Relaxed surfaces of Sb3InAl2 (P-4m2)

Miller indices refer to the conventional cell with roughly a = 4.4 Å, c = 18.9 Å. A slab's termination, or an adsorbate's site, needn't be the most stable one. Unless it was free, the lattice is the bulk crystal's, which may come from another functional.

A (001) slab (8 Al, 4 In and 12 Sb atoms), relaxed in r2SCAN+rVV10 with the first 14 atoms held:
24
Lattice="6.2711 0 0 0 6.2711 0 0 0 33.201" pbc="T T F"
Sb 3.136 0 12.266
Sb 0 3.136 12.266
Al 4.703 1.568 13.758
Al 1.568 4.703 13.758
Sb 0 0 15.271
Sb 3.136 3.136 15.271
Al 1.568 1.568 16.783
Al 4.703 4.703 16.783
Sb 3.136 0 18.294
Sb 0 3.136 18.294
Al 4.703 1.568 19.805
Al 1.568 4.703 19.805
Sb 0 0 21.317
Sb 3.136 3.136 21.317
In 4.703 1.568 8.614
Sb 2.818 3.453 8.751
Sb 0.318 5.953 8.751
In 1.568 1.568 10.534
In 4.703 4.703 10.534
Al 1.568 1.568 22.859
Al 4.703 4.703 22.859
Sb 3.446 0.31 24.445
Sb 5.961 2.825 24.445
In 1.568 4.703 24.649

A (116) slab (20 Al, 10 In and 30 Sb atoms), relaxed in r2SCAN+rVV10:
60
Lattice="6.2711 0 0 0 26.6397 0 0 0 23.5856" pbc="T T F"
Sb 0.112 13.424 6.787
Sb 6.21 8.662 6.887
Sb 0.231 18.074 7.098
Sb 0.046 4.332 7.238
Sb 0.101 22.338 7.227
Sb 0.08 0.016 7.278
In 5.018 11.104 7.621
In 5.088 15.731 7.711
Al 4.988 6.532 7.885
Al 5.038 2.173 8.047
Al 5.113 20.145 7.969
Al 5.076 24.484 8.048
In 1.349 13.495 9.35
In 1.327 8.829 9.362
Sb 2.918 6.51 9.507
Sb 2.92 11.16 9.454
Al 1.443 17.946 9.489
Al 1.45 22.274 9.547
Al 1.377 4.321 9.567
Sb 3.01 15.771 9.576
Sb 3.036 20.104 9.603
Al 1.413 26.622 9.609
Sb 2.97 2.161 9.684
Sb 3.002 24.456 9.672
Al 4.577 15.717 11.744
Sb 6.189 17.885 11.727
Al 4.577 2.133 11.841
Sb 6.143 4.309 11.813
In 4.522 6.626 11.821
Sb 6.14 8.925 11.793
In 4.522 11.224 11.765
Sb 6.143 13.541 11.773
Al 4.624 20.076 11.768
Sb 6.222 22.245 11.793
Al 4.624 24.414 11.818
Sb 6.189 26.605 11.858
Sb 2.97 15.689 13.901
Sb 3.002 20.034 13.914
Sb 3.01 2.079 14.01
Al 1.377 13.529 14.018
Al 1.413 17.868 13.977
Al 1.45 22.216 14.039
Sb 3.036 24.386 13.983
Sb 2.92 6.69 14.132
Sb 2.918 11.34 14.079
Al 1.443 26.544 14.097
In 1.349 4.355 14.236
In 1.327 9.021 14.224
Al 5.038 15.677 15.538
Al 5.076 20.006 15.537
Al 5.113 24.345 15.617
Al 4.988 11.318 15.701
In 5.088 2.119 15.874
In 5.018 6.746 15.965
Sb 0.046 13.518 16.348
Sb 0.08 17.834 16.307
Sb 0.101 22.151 16.359
Sb 0.231 26.416 16.487
Sb 6.21 9.188 16.699
Sb 0.112 4.426 16.798

A (001) slab (8 Al, 4 In and 12 Sb atoms), relaxed in r2SCAN+rVV10 with the first 12 atoms held:
24
Lattice="4.4343 0 0 0 8.8686 0 0 0 31.5075" pbc="T T F"
Al 0 2.217 12.065
Al 0 6.651 12.065
Sb 0 0 13.578
Sb 0 4.434 13.578
Al 2.217 0 15.089
Al 2.217 4.434 15.089
Sb 2.217 2.217 16.601
Sb 2.217 6.651 16.601
Al 0 2.217 18.112
Al 0 6.651 18.112
Sb 0 0 19.623
Sb 0 4.434 19.623
Sb 0 5.24 7.076
Sb 0 8.032 7.093
In 2.217 4.573 8.838
In 2.217 8.711 8.847
Sb 2.217 2.21 10.43
Sb 2.217 6.639 10.71
Al 2.217 4.484 21.13
Al 2.217 0.054 21.158
Sb 2.217 2.255 22.643
Sb 2.217 6.71 22.712
In 0 5.338 23.86
In 0 2.529 24.74

A (001) slab (8 Al, 4 In and 12 Sb atoms), relaxed in r2SCAN+rVV10 with the first 12 atoms held:
24
Lattice="4.4343 0 0 0 8.8686 0 0 0 31.5075" pbc="T T F"
Al 0 2.217 12.065
Al 0 6.651 12.065
Sb 0 0 13.578
Sb 0 4.434 13.578
Al 2.217 0 15.089
Al 2.217 4.434 15.089
Sb 2.217 2.217 16.601
Sb 2.217 6.651 16.601
Al 0 2.217 18.112
Al 0 6.651 18.112
Sb 0 0 19.623
Sb 0 4.434 19.623
Sb 0 5.255 7.066
Sb 0 8.049 7.067
In 2.217 4.587 8.828
In 2.217 8.717 8.827
Sb 2.217 2.217 10.429
Sb 2.217 6.653 10.704
Al 2.217 0.016 21.124
Al 2.217 4.5 21.154
Sb 2.217 2.205 22.628
Sb 2.217 6.741 22.735
In 0 5.41 23.853
In 0 2.581 24.354

A (100) slab (12 Al, 6 In and 18 Sb atoms), relaxed in r2SCAN+rVV10 with the first 12 atoms held:
36
Lattice="4.4343 0 0 0 18.861 0 0 0 25.4258" pbc="T T F"
Sb 0 0 11.604
In 2.217 1.694 11.604
Sb 0 6.408 11.604
Al 2.217 7.919 11.604
Sb 0 12.453 11.604
Al 2.217 13.966 11.604
Sb 2.217 3.402 13.821
Al 0 4.895 13.821
Sb 2.217 9.431 13.821
Al 0 10.942 13.821
Sb 2.217 15.459 13.821
In 0 17.167 13.821
Sb 0 18.639 6.753
Sb 0 6.23 6.986
Sb 0 12.289 6.993
In 2.217 1.224 7.608
Al 2.217 7.469 7.757
Al 2.217 13.537 7.766
In 0 17.285 9.246
Al 0 4.927 9.334
Al 0 11.002 9.341
Sb 2.217 3.406 9.354
Sb 2.217 9.492 9.443
Sb 2.217 15.557 9.448
Sb 0 6.433 16.003
Sb 0 12.517 15.978
Sb 0 0.064 16.06
Al 2.217 7.954 16.077
Al 2.217 14.032 16.098
In 2.217 1.793 16.175
Al 0 10.485 17.654
In 0 16.714 17.743
Al 0 4.455 17.764
Sb 2.217 9.242 18.428
Sb 2.217 15.224 18.49
Sb 2.217 3.255 18.622

A (201) slab (20 Al, 10 In and 30 Sb atoms), relaxed in r2SCAN+rVV10 with the first 22 atoms held:
60
Lattice="4.4343 0 0 0 37.9818 0 0 0 25.1505" pbc="T T F"
Al 2.217 13.353 10.605
Sb 2.217 33.826 10.78
In 0 35.523 10.979
Sb 0 18.214 11.177
In 2.217 19.896 11.374
Sb 2.217 2.603 11.574
Al 0 4.085 11.748
Sb 0 24.578 11.925
Al 2.217 26.08 12.101
Sb 2.217 8.589 12.278
Al 0 10.09 12.454
Sb 0 30.583 12.631
Al 2.217 32.085 12.807
Sb 2.217 14.576 12.982
In 0 16.274 13.181
Sb 0 36.946 13.379
In 2.217 0.647 13.576
Sb 2.217 21.335 13.776
Al 0 22.817 13.95
Sb 0 5.328 14.127
Al 2.217 6.83 14.303
Sb 2.217 27.322 14.48
Sb 2.217 2.839 6.974
Sb 0 24.788 7.407
Sb 2.217 8.91 7.661
Al 0 3.916 7.901
Sb 0 30.867 7.988
Sb 2.217 14.803 8.349
Al 2.217 25.915 8.285
Al 0 10.039 8.569
Sb 0 37.216 8.735
Al 2.217 32.017 8.875
In 2.217 0.928 9.157
Sb 2.217 21.675 9.233
In 0 16.183 9.275
Al 0 23.162 9.592
Sb 0 5.849 9.762
Al 2.217 7.358 9.86
Sb 2.217 27.847 10.113
Al 0 29.359 10.215
Sb 0 11.858 10.485
Al 0 28.837 14.701
Sb 0 11.357 14.8
Al 2.217 12.846 15.042
Sb 2.217 33.382 15.159
In 0 35.068 15.496
In 2.217 19.265 15.567
Al 0 3.26 15.689
Sb 0 17.603 15.751
Al 2.217 25.099 15.884
Sb 2.217 1.977 16.247
Al 0 9.138 16.218
Sb 0 23.747 16.48
Al 2.217 31.172 16.593
Sb 2.217 7.81 16.817
In 0 15.164 17.092
Sb 0 29.852 17.201
Sb 2.217 13.621 17.627
In 2.217 37.484 17.592
Sb 0 35.992 18.228
